Relaxed structures from a DFT study of an O vacancy near the interface of amorphous Al2O3 on amorphous InGaZn4O7

They can include metastable forms and reference structures, such as a clean host or a free molecule. Learned potentials proposed many of the starting structures, and made any amorphous part.

A reaction's end (Al52Ga11H2In11O154Zn44, charge +2), relaxed in r2SCAN:
274
Lattice="11 0 0 0 11 0 0 0 25.5228" pbc="T T T"
O 2.213 0.322 0.039
Al 3.646 1.365 0.013
Zn 3.587 4.405 0.026
Zn 0.557 1.302 0.145
O 5.535 3.886 0.131
O 8.58 7.761 0.168
Al 10.689 4.58 0.337
Zn 2.276 6.941 0.35
Zn 10.532 7.913 0.406
Zn 5.089 8.668 0.353
Ga 6.681 0.499 0.478
In 7.582 5.834 0.626
O 7.021 9.732 0.571
O 3.214 8.829 0.813
Zn 8.675 2.283 1.393
O 6.024 7.215 1.382
O 2.989 5.579 1.455
O 3.983 1.881 1.684
O 10.455 1.521 1.816
O 7.823 3.963 2.021
O 6.911 1.333 2.105
O 10.848 4.466 2.137
O 0.853 7.598 2.085
In 7.732 8.447 2.107
In 5.797 3.181 2.169
Zn 4.468 6.564 2.306
Zn 1.333 5.713 2.562
O 8.689 6.603 2.573
Zn 2.324 8.869 2.641
Zn 10.701 10.866 2.796
Ga 3.052 0.901 2.938
O 9.507 9.352 2.974
Zn 0.325 2.768 3.115
O 1.659 10.665 3.075
O 5.01 4.918 3.186
Zn 10.455 7.659 3.498
In 8.963 4.808 3.606
O 3.781 7.874 3.612
O 6.896 9.534 3.656
Zn 6.273 0.588 3.797
O 2.174 2.398 3.784
O 4.356 10.986 3.854
O 5.48 2.518 4.288
In 3.577 3.862 4.356
O 1.975 5.369 4.425
Zn 5.194 8.969 4.439
Ga 8.602 9.972 4.609
O 10.199 3.322 4.688
Zn 5.787 5.795 4.748
O 10.23 0.142 4.793
O 0.952 8.352 4.809
O 9.99 6.271 5.022
H 2.061 1.514 5.131
Zn 2.611 7.231 5.051
O 7.576 5.014 5.238
O 7.577 0.378 5.328
Zn 0.969 10.323 5.27
O 6.368 7.405 5.564
Zn 4.17 0.538 5.714
In 0.384 4.778 5.733
Zn 9.402 1.568 5.826
O 8.949 8.615 5.827
O 2.189 0.899 5.915
O 4.658 4.625 5.943
Ga 8.143 6.83 5.909
In 6.434 3.229 6.084
O 4.791 9.737 6.235
H 1.56 3.6 6.626
In 10.802 7.911 6.559
O 3.29 7.504 6.822
Zn 6.538 10.812 6.865
O 5.3 1.461 7.033
O 8.108 2.351 7.048
Zn 5.401 8.139 7.215
O 0.936 9.586 7.231
Zn 1.412 2.102 7.338
O 0.541 6.12 7.408
Zn 2.922 9.296 7.499
O 10.648 1.486 7.625
O 8.724 6.812 7.717
Zn 4.847 5.233 7.753
O 6.35 4.053 8.117
Zn 2.321 6.553 8.201
Zn 9.478 2.755 8.438
O 6.659 9.611 8.353
O 5.754 6.79 8.508
Zn 0.023 10.76 8.489
Zn 4.156 1.085 8.577
Zn 6.819 2.291 8.721
Zn 7.442 5.545 8.833
O 3.804 10.223 8.931
O 2.523 2.094 8.954
O 3.444 5.215 8.985
Zn 10.457 5.606 9.045
In 8.181 8.395 9.063
O 8.979 4.366 9.347
O 9.451 10.011 9.489
Ga 2.589 3.832 9.619
O 2.235 7.691 9.727
O 0.823 4.239 9.764
O 5.567 1.375 9.93
O 8.398 1.967 10.003
Zn 5.636 10.123 10.059
O 1.097 10.753 10.114
O 10.434 7.073 10.323
O 7.519 6.966 10.432
Zn 5.453 7.052 10.402
Ga 8.528 0.258 10.642
In 2.818 9.472 10.693
In 1.865 1.429 11.006
Ga 8.402 3.581 11.102
Ga 1.111 7.159 11.057
O 3.544 3.249 11.233
O 4.735 8.709 11.207
Zn 10.655 9.669 11.192
Ga 5.325 2.505 11.343
O 6.58 3.876 11.349
O 7.16 10.274 11.262
Zn 0.318 4.402 11.631
Zn 8.957 6.923 11.745
O 3.381 0.25 11.779
O 9.844 0.309 11.913
O 9.478 4.879 11.914
O 1.191 8.748 12.004
O 5.002 6.104 12.109
O 0.63 2.564 12.172
Zn 3.487 4.978 12.222
O 1.652 5.782 12.215
O 9.386 8.665 12.599
Zn 6.574 5.257 12.835
O 8.447 2.508 12.864
Ga 10.115 1.731 13.003
Zn 4.768 7.864 13.028
Zn 7.713 9.59 12.991
O 5.514 1.671 13.08
Al 4.021 0.535 13.373
O 8.01 6.285 13.668
Zn 0.018 8.673 13.657
Zn 9.646 5.333 13.869
O 3.011 7.561 13.903
Ga 7.109 2.338 14.121
O 2.831 4.498 14.133
Al 1.924 6.15 14.112
O 6.375 8.414 14.1
O 3.056 1.699 14.169
Zn 1.44 2.743 14.169
Zn 4.349 3.141 14.258
O 0.179 6.813 14.265
O 4.225 10.036 14.331
O 6.218 4.018 14.372
O 10.757 3.956 14.43
O 0.028 1.293 14.458
O 7.21 10.767 14.554
O 1.257 9.714 14.785
Al 2.857 8.964 14.949
Al 7.569 7.383 15.015
Al 5.801 9.848 15.249
Al 0.346 0.028 15.562
O 7.825 1.929 15.792
O 9.056 7.84 15.888
Al 8.136 0.216 15.991
O 4.339 5.704 16.024
O 1.751 5.966 15.961
O 9.704 10.426 15.955
Al 5.926 4.821 16.075
Al 0.139 6.796 16.071
O 4.584 3.25 16.208
Al 10.846 3.894 16.163
Al 2.976 4.472 16.183
O 6.762 6.44 16.225
O 1.565 3.263 16.253
O 5.352 0.21 16.55
O 3.186 8.438 16.587
O 10.122 5.492 16.661
O 6.411 8.956 16.676
O 0.919 0.563 17.05
O 7.424 4.219 16.989
Al 9.731 9.001 17.004
O 0.354 8.264 17.07
Al 4.872 1.804 17.185
O 9.893 2.953 17.241
Al 1.641 2.011 17.542
Al 8.003 2.595 17.528
Al 3.558 6.522 17.454
Al 8.591 5.393 17.601
O 7.754 0.034 17.733
Al 6.44 7.497 17.797
Al 1.942 8.689 17.846
O 3.301 1.551 17.961
O 3.073 4.772 17.952
Al 6.105 10.278 17.981
O 6.21 2.388 18.229
O 5.058 6.574 18.452
O 7.799 6.639 18.578
O 2.44 7.229 18.633
O 9.489 9.457 18.694
O 1.116 2.969 18.924
O 2.241 10.07 18.852
O 8.829 1.924 19.073
Al 10.228 3.103 19.114
O 9.177 4.593 19.139
O 5.972 8.85 19.063
Al 8.963 0.167 19.249
O 5.119 0.184 19.314
Al 3.352 0.369 19.277
Al 2.528 4.21 19.507
Al 5.772 3.13 19.752
O 3.965 3.127 20.107
O 6.476 4.723 20.085
O 1.145 5.319 20.076
Al 5.208 5.954 20.101
O 0.747 8.432 20.146
Al 10.02 8.525 20.081
Al 8.19 5.654 20.183
O 10.699 0.274 20.271
Al 2.03 6.986 20.343
Al 1.202 10.165 20.434
O 9.357 7.014 20.483
O 3.581 5.6 20.643
Al 5.045 8.668 20.57
O 7.776 10.828 20.561
O 2.467 0.45 20.81
Al 6.128 0.371 20.864
O 10.552 3.047 20.953
O 3.317 8.359 20.987
O 5.92 2.09 21.171
O 5.869 7.191 21.194
Al 0.583 4.385 21.429
O 5.297 10.019 21.649
Al 10.762 1.446 21.677
O 9.547 9.208 21.663
Al 4.258 2.646 21.855
O 2.199 3.774 22.05
O 8.385 5.574 22.044
O 1.84 6.66 22.151
Al 9.048 7.317 22.208
Al 8.422 10.498 22.235
O 0.976 10.076 22.368
O 9.25 1.142 22.523
Al 3.297 5.356 22.514
Al 2.366 0.329 22.597
O 3.972 1.167 22.799
O 4.721 4.104 22.809
Al 2.981 8.091 22.759
O 6.853 0.332 22.998
O 1.076 1.62 22.962
O 10.808 4.825 22.976
O 7.645 7.962 23.007
Al 5.984 7.244 23.083
O 4.22 6.849 23.169
Al 8.978 4.586 23.334
O 10.449 7.514 23.305
O 7.57 3.395 23.379
Al 10.634 9.335 23.38
Al 5.085 10.582 23.382
Al 7.912 1.679 23.535
O 3.271 9.862 23.51
Al 0.828 6.37 23.665
Al 1.646 3.278 23.777
O 8.983 9.968 23.909
Al 6.061 4.234 23.968
O 2.294 5.109 24.1
O 5.765 8.89 24.084
O 6.542 5.897 24.201
O 1.948 7.881 24.244
Al 7.72 8.902 24.553
O 3.025 2.753 24.759
Al 2.142 9.576 25.035
O 5.072 0.418 25.086
O 0.399 3.155 25.115
O 9.087 4.744 25.114
O 0.316 9.576 25.1
O 8.039 1.494 25.261
O 0.359 6.147 25.439

A reaction's end (Al52Ga11H2In11O154Zn44, charge +2), relaxed in r2SCAN:
274
Lattice="11 0 0 0 11 0 0 0 25.5228" pbc="T T T"
O 2.179 0.284 0.089
Al 3.605 1.335 0.069
O 5.487 3.839 0.135
Zn 3.559 4.321 0.071
Zn 2.455 6.801 0.124
Zn 0.551 1.316 0.164
O 8.562 7.775 0.199
Al 10.666 4.594 0.323
Zn 5.09 8.652 0.378
Ga 6.646 0.518 0.47
Zn 10.545 7.905 0.45
In 7.563 5.85 0.613
O 6.993 9.75 0.618
O 3.193 8.758 0.749
Zn 8.648 2.351 1.354
O 6.004 7.202 1.434
O 2.981 5.574 1.469
O 3.949 1.892 1.726
O 10.419 1.579 1.821
O 7.755 4.011 1.946
O 6.848 1.388 2.112
O 10.788 4.486 2.131
In 7.729 8.451 2.144
In 5.724 3.204 2.207
O 0.731 7.659 2.174
Zn 4.469 6.517 2.384
Zn 1.27 5.791 2.482
Zn 2.294 8.871 2.51
O 8.714 6.638 2.613
Zn 10.71 10.924 2.772
Ga 3.022 0.94 3.044
O 9.457 9.47 3.022
Zn 0.332 2.813 3.133
O 1.649 10.644 3.074
O 4.96 4.869 3.301
Zn 6.285 0.357 3.622
In 8.93 4.802 3.583
Zn 10.362 7.732 3.595
O 3.685 7.868 3.586
O 4.389 10.888 3.724
O 2.114 2.42 3.786
O 6.891 9.431 3.762
In 3.429 3.906 4.425
O 1.854 5.444 4.414
Zn 5.065 8.977 4.382
O 5.041 2.48 4.597
Ga 8.656 10.179 4.639
O 10.299 0.268 4.808
O 10.316 3.426 4.773
O 7.44 4.322 4.929
Zn 5.949 5.501 4.92
Zn 2.441 7.348 5.002
O 0.775 8.379 4.962
O 9.724 6.32 5.124
O 7.463 0.531 5.243
Zn 1.06 10.356 5.157
Zn 4.394 0.721 5.56
O 6.519 7.122 5.723
In 0.294 4.98 5.772
O 8.981 8.921 5.945
O 2.577 0.258 6.035
Zn 9.796 1.728 5.972
In 6.725 2.732 6.024
O 4.255 5.053 6.087
Ga 8.281 7.191 6.053
H 3.854 5.951 6.201
O 4.977 9.626 6.199
O 3.298 7.545 6.741
H 1.672 3.766 6.879
In 10.804 8.126 6.853
Zn 6.614 10.626 6.866
O 5.515 1.289 7.094
O 8.418 2.263 7.22
Zn 3.119 9.563 7.239
Zn 1.772 1.285 7.332
Zn 5.483 8.02 7.26
O 0.602 6.209 7.447
O 1.001 9.645 7.486
O 10.953 1.57 7.658
O 8.952 7.115 7.827
O 6.33 3.918 7.886
Zn 4.745 4.869 8.093
Zn 2.423 6.775 8.249
O 6.729 9.432 8.374
Ga 1.921 3.821 8.522
Zn 4.364 1.171 8.636
Zn 9.801 2.869 8.616
O 5.597 6.596 8.576
Zn 0.108 10.858 8.703
Zn 7.084 2.363 8.78
O 2.675 2.151 8.861
Zn 7.277 5.583 8.854
O 3.888 10.302 8.903
Zn 10.223 5.777 8.992
O 3.124 5.066 9.101
O 8.769 4.497 9.3
O 0.376 4.024 9.439
In 8.349 8.574 9.381
O 9.582 10.21 9.676
O 2.366 7.722 9.849
O 5.811 1.388 9.953
Zn 5.703 10.173 10.046
O 8.62 2.079 10.098
O 1.216 0.029 10.307
O 10.438 7.19 10.286
Zn 5.529 7.225 10.419
O 7.528 7.017 10.464
In 2.868 9.608 10.664
Ga 8.592 0.401 10.821
In 2.212 1.714 11.054
Ga 8.434 3.707 11.123
Ga 1.087 7.287 11.074
O 4.781 8.813 11.223
O 7.31 10.171 11.184
O 6.604 3.946 11.272
Zn 3.461 5.106 11.27
Ga 5.458 2.477 11.393
Zn 0.432 4.41 11.417
O 3.748 3.188 11.453
Zn 10.832 10.055 11.494
O 3.595 0.306 11.757
O 9.624 4.952 11.83
Zn 8.985 6.94 11.793
O 1.714 5.783 12.038
O 4.932 6.127 11.972
O 1.231 8.845 12.039
O 9.74 0.441 12.233
O 0.731 2.667 12.158
O 9.431 8.665 12.637
Zn 6.479 5.307 12.772
O 8.444 2.675 12.866
Zn 4.744 7.847 12.991
Zn 7.763 9.582 13.014
O 5.692 1.605 13.095
Ga 10.18 2.021 13.16
Al 4.176 0.518 13.384
O 8.014 6.231 13.604
Zn 0.028 8.578 13.703
Zn 9.673 5.275 13.809
O 3.013 7.533 13.866
Al 2.01 6.075 14.038
Ga 7.123 2.428 14.118
Zn 4.319 3.272 14.072
O 6.364 8.326 14.084
O 3.214 1.669 14.189
Zn 1.582 2.676 14.166
O 2.721 4.424 14.207
O 0.216 6.66 14.205
O 6.181 4.071 14.316
O 4.246 9.977 14.312
O 0.229 1.226 14.392
O 10.505 3.699 14.387
O 7.216 10.648 14.572
O 1.249 9.618 14.829
Al 2.871 8.92 14.936
Al 7.583 7.313 14.971
Al 5.803 9.761 15.244
Al 0.368 10.988 15.549
O 7.811 1.891 15.75
O 9.076 7.803 15.825
O 9.712 10.407 15.935
Al 8.134 0.18 15.96
O 4.339 5.689 15.995
O 1.806 6.004 15.967
Al 0.164 6.713 16.043
O 4.579 3.235 16.134
Al 10.748 3.757 16.112
Al 2.953 4.438 16.137
Al 5.894 4.778 16.051
O 1.489 3.244 16.243
O 6.815 6.374 16.219
O 5.33 0.157 16.534
O 10.095 5.401 16.566
O 3.2 8.412 16.581
O 6.407 8.905 16.684
O 7.39 4.146 16.97
Al 9.733 8.96 16.966
O 0.898 0.524 17.056
Al 4.831 1.778 17.097
O 0.336 8.19 17.061
O 9.845 2.845 17.246
Al 3.518 6.493 17.403
Al 1.605 1.988 17.526
Al 7.951 2.518 17.528
Al 8.541 5.362 17.531
O 7.737 0.041 17.711
Al 6.423 7.46 17.79
Al 1.928 8.652 17.817
O 3.277 1.532 17.926
O 3.062 4.727 17.917
Al 6.086 10.25 17.965
O 6.152 2.334 18.196
O 5.027 6.551 18.428
O 7.785 6.603 18.556
O 2.421 7.196 18.618
O 9.466 9.432 18.662
O 2.211 10.033 18.833
O 1.085 2.935 18.919
O 8.769 1.91 19.113
Al 10.187 3.072 19.105
O 9.171 4.578 19.086
O 5.973 8.822 19.064
Al 8.934 0.146 19.238
Al 3.319 0.342 19.24
O 5.08 0.131 19.308
Al 2.495 4.176 19.463
Al 5.731 3.101 19.71
O 3.926 3.108 20.1
O 6.448 4.694 20.051
O 1.132 5.288 20.059
Al 8.178 5.624 20.141
Al 5.185 5.934 20.079
O 0.717 8.404 20.146
Al 9.99 8.505 20.059
O 10.667 0.25 20.26
Al 2.012 6.956 20.322
Al 1.175 10.138 20.41
O 9.328 6.993 20.468
O 3.564 5.586 20.642
Al 5.029 8.65 20.559
O 7.742 10.804 20.553
Al 6.09 0.345 20.835
O 2.437 0.426 20.783
O 10.527 3.035 20.951
O 3.294 8.347 20.968
O 5.896 2.067 21.14
O 5.837 7.166 21.196
Al 0.565 4.371 21.42
O 9.504 9.186 21.649
Al 10.733 1.427 21.663
O 5.288 9.992 21.658
Al 4.253 2.629 21.837
O 8.35 5.551 22.02
O 2.168 3.774 22.077
O 1.814 6.63 22.138
Al 9.004 7.303 22.187
Al 8.387 10.486 22.225
O 0.948 10.056 22.358
O 9.223 1.129 22.517
Al 3.277 5.344 22.505
Al 2.344 0.315 22.569
Al 2.944 8.091 22.726
O 3.951 1.152 22.775
O 4.697 4.085 22.808
O 6.824 0.327 23.016
O 1.052 1.6 22.953
O 10.786 4.824 22.968
O 7.619 7.93 23.03
Al 5.952 7.234 23.085
O 4.183 6.856 23.18
Al 8.952 4.58 23.314
O 10.4 7.497 23.294
O 7.544 3.386 23.393
Al 10.599 9.316 23.372
Al 5.059 10.581 23.38
Al 7.89 1.668 23.532
O 3.244 9.859 23.503
Al 0.774 6.372 23.641
Al 1.622 3.25 23.773
O 8.95 9.957 23.901
Al 6.025 4.215 23.979
O 2.305 5.114 24.127
O 5.755 8.889 24.108
O 6.489 5.884 24.221
O 1.895 7.884 24.195
Al 7.695 8.899 24.565
O 2.972 2.701 24.777
Al 2.105 9.556 25.014
O 5.033 0.415 25.099
O 0.37 3.159 25.107
O 9.075 4.771 25.09
O 0.282 9.559 25.094
O 8.02 1.488 25.266
O 0.377 6.152 25.451

A reaction's end (Al52Ga11H2In11O154Zn44, charge +2), relaxed in r2SCAN:
274
Lattice="11 0 0 0 11 0 0 0 25.5228" pbc="T T T"
Zn 3.591 4.378 0.031
O 2.203 0.296 0.065
Al 3.632 1.342 0.063
O 5.539 3.879 0.148
Zn 0.564 1.298 0.157
O 8.57 7.751 0.173
Al 10.683 4.57 0.338
Zn 2.314 6.897 0.307
Zn 10.534 7.896 0.386
Zn 5.093 8.651 0.36
Ga 6.675 0.495 0.476
In 7.57 5.83 0.613
O 7.014 9.726 0.582
O 3.215 8.8 0.801
Zn 8.671 2.289 1.386
O 6.029 7.203 1.41
O 3.013 5.569 1.465
O 3.985 1.872 1.727
O 10.458 1.546 1.83
O 7.812 3.974 2.024
O 6.92 1.34 2.103
O 10.846 4.464 2.145
O 0.863 7.591 2.085
In 7.738 8.451 2.116
In 5.785 3.179 2.197
Zn 4.485 6.539 2.348
Zn 1.345 5.709 2.542
O 8.723 6.623 2.591
Zn 2.337 8.868 2.61
Zn 10.704 10.887 2.788
Ga 3.066 0.925 3.04
O 9.508 9.383 2.979
Zn 0.367 2.766 3.136
O 1.676 10.67 3.064
O 5.01 4.911 3.272
Zn 10.45 7.674 3.468
In 8.961 4.81 3.596
O 3.788 7.871 3.639
O 6.924 9.522 3.696
Zn 6.328 0.569 3.789
O 2.183 2.413 3.822
O 4.418 10.95 3.833
O 5.503 2.499 4.33
In 3.576 3.825 4.411
O 1.977 5.382 4.435
Zn 5.21 8.961 4.458
Ga 8.636 10.001 4.623
O 10.253 3.359 4.722
O 10.273 0.167 4.806
O 0.926 8.414 4.774
Zn 5.772 5.74 4.875
O 9.954 6.306 5.043
Zn 2.587 7.266 5.037
Zn 1.081 10.398 5.137
O 7.593 4.961 5.252
O 7.628 0.415 5.352
Zn 4.354 0.547 5.684
In 0.374 4.845 5.685
O 6.418 7.338 5.655
Zn 9.492 1.571 5.921
Ga 8.206 6.806 5.929
O 8.91 8.644 5.863
O 4.6 4.573 6.048
O 2.505 0.306 6.14
In 6.519 3.187 6.109
O 4.92 9.667 6.275
In 10.812 8.123 6.533
H 1.651 3.845 6.911
O 2.777 7.575 6.902
Zn 6.648 10.807 6.921
O 5.435 1.452 7.043
O 8.23 2.423 7.132
Zn 1.587 1.378 7.326
O 0.532 6.257 7.346
Zn 5.72 8.222 7.301
Zn 2.901 9.543 7.329
H 1.477 6.63 7.361
O 0.78 9.7 7.38
O 10.756 1.57 7.627
O 8.688 6.811 7.778
Zn 4.7 4.94 7.935
O 6.347 4.074 8.134
O 6.822 9.549 8.398
Zn 4.272 1.178 8.591
Zn 9.697 2.881 8.564
Ga 1.967 3.923 8.577
O 5.322 6.81 8.57
Zn 3.359 7.029 8.647
Zn 10.992 10.854 8.687
O 2.593 2.192 8.836
Zn 7.015 2.357 8.78
Zn 7.338 5.596 8.864
O 3.844 10.304 8.914
Zn 10.213 5.751 8.997
O 3.219 5.083 9.188
In 8.458 8.475 9.219
O 0.403 4.125 9.436
O 8.816 4.437 9.371
O 9.51 10.178 9.718
O 2.179 7.889 9.765
O 5.711 1.404 9.922
O 8.543 2.039 10.081
Zn 5.669 10.193 10.07
O 10.334 7.235 10.216
O 1.155 0.055 10.264
O 7.508 7.009 10.371
Zn 5.587 7.25 10.506
In 2.808 9.654 10.711
Ga 8.513 0.383 10.848
In 2.152 1.736 11.027
Ga 1.001 7.317 11.019
Ga 8.414 3.677 11.139
O 4.716 8.811 11.226
O 6.583 3.93 11.316
O 7.168 10.282 11.301
Ga 5.419 2.476 11.392
Zn 0.39 4.438 11.424
Zn 3.451 5.085 11.357
O 3.704 3.172 11.476
Zn 10.78 10.072 11.477
O 3.51 0.329 11.796
O 9.582 4.978 11.847
Zn 8.917 6.945 11.796
O 1.675 5.833 11.992
O 4.928 6.137 12.002
O 1.148 8.847 12.033
O 0.69 2.69 12.148
O 9.708 0.452 12.227
O 9.367 8.662 12.632
Zn 6.458 5.281 12.809
O 8.427 2.675 12.877
Zn 4.714 7.863 13.021
Zn 7.718 9.596 13.04
O 5.649 1.615 13.104
Ga 10.16 2.021 13.164
Al 4.135 0.535 13.411
O 7.98 6.247 13.609
Zn 10.971 8.59 13.701
Zn 9.641 5.281 13.822
O 2.976 7.551 13.862
Al 1.972 6.096 14.036
Ga 7.098 2.414 14.126
Zn 4.304 3.273 14.104
O 6.333 8.34 14.101
O 3.194 1.679 14.249
Zn 1.565 2.691 14.163
O 2.705 4.447 14.177
O 0.179 6.673 14.195
O 6.17 4.063 14.343
O 4.217 9.987 14.325
O 0.226 1.227 14.377
O 10.489 3.706 14.39
O 7.188 10.667 14.593
O 1.216 9.618 14.826
Al 2.838 8.927 14.946
Al 7.56 7.33 14.984
Al 5.776 9.778 15.265
Al 0.355 10.998 15.547
O 7.805 1.9 15.757
O 9.071 7.814 15.822
O 1.768 6.003 15.946
O 9.699 10.416 15.936
Al 8.12 0.188 15.974
O 4.321 5.705 15.991
Al 0.133 6.728 16.036
Al 10.74 3.77 16.115
Al 2.927 4.464 16.135
Al 5.879 4.786 16.072
O 1.481 3.256 16.237
O 4.569 3.254 16.157
O 6.799 6.383 16.227
O 5.317 0.163 16.55
O 10.077 5.41 16.565
O 3.181 8.413 16.585
O 6.408 8.914 16.691
O 0.893 0.536 17.049
O 7.382 4.156 16.983
Al 9.726 8.97 16.97
Al 4.825 1.79 17.111
O 0.325 8.193 17.068
O 9.84 2.855 17.249
Al 3.528 6.503 17.419
Al 1.604 1.997 17.523
Al 7.949 2.527 17.536
Al 8.54 5.362 17.546
O 7.733 0.046 17.722
Al 6.426 7.467 17.799
Al 1.917 8.652 17.834
O 3.272 1.539 17.933
O 3.045 4.746 17.914
Al 6.082 10.258 17.979
O 6.154 2.339 18.203
O 5.039 6.54 18.429
O 7.79 6.61 18.563
O 2.432 7.203 18.63
O 9.466 9.438 18.665
O 2.215 10.043 18.834
O 1.085 2.946 18.914
O 8.771 1.914 19.117
Al 10.191 3.074 19.111
O 9.175 4.581 19.094
O 5.962 8.823 19.065
Al 8.939 0.151 19.246
Al 3.323 0.35 19.247
O 5.085 0.141 19.318
Al 2.501 4.185 19.467
Al 5.74 3.102 19.722
O 3.935 3.114 20.094
O 6.46 4.694 20.061
O 1.141 5.291 20.076
Al 5.196 5.932 20.084
O 0.728 8.409 20.137
Al 10 8.507 20.058
Al 8.189 5.627 20.154
O 10.676 0.252 20.259
Al 2.024 6.961 20.337
Al 1.185 10.142 20.416
O 9.34 6.996 20.469
O 3.573 5.587 20.642
Al 5.03 8.652 20.568
O 7.748 10.799 20.556
O 2.445 0.432 20.79
Al 6.099 0.349 20.851
O 10.539 3.028 20.953
O 3.301 8.347 20.984
O 5.895 2.07 21.15
O 5.853 7.169 21.188
Al 0.582 4.356 21.428
Al 10.749 1.423 21.67
O 9.529 9.187 21.65
O 5.291 9.995 21.66
Al 4.239 2.633 21.841
O 8.379 5.549 22.028
O 2.195 3.752 22.066
O 1.831 6.638 22.149
Al 9.034 7.298 22.192
Al 8.401 10.478 22.226
O 0.963 10.058 22.355
O 9.238 1.119 22.516
Al 3.292 5.341 22.51
Al 2.355 0.311 22.579
O 3.958 1.151 22.783
O 4.712 4.082 22.813
Al 2.967 8.078 22.752
O 6.839 0.321 23.009
O 1.066 1.599 22.961
O 10.804 4.809 22.974
O 7.635 7.937 23.007
Al 5.972 7.229 23.075
O 4.208 6.839 23.17
Al 8.973 4.571 23.326
O 10.433 7.495 23.299
O 7.564 3.379 23.384
Al 10.619 9.318 23.365
Al 5.071 10.578 23.384
Al 7.907 1.661 23.533
O 3.257 9.851 23.511
Al 0.814 6.353 23.656
Al 1.648 3.253 23.784
O 8.969 9.948 23.9
Al 6.053 4.215 23.97
O 2.299 5.094 24.111
O 5.763 8.877 24.092
O 6.527 5.882 24.201
O 1.934 7.867 24.236
Al 7.707 8.888 24.549
O 3.014 2.722 24.785
Al 2.131 9.56 25.031
O 5.059 0.412 25.098
O 0.393 3.145 25.117
O 9.082 4.736 25.113
O 0.304 9.56 25.089
O 8.043 1.481 25.262
O 0.362 6.132 25.439
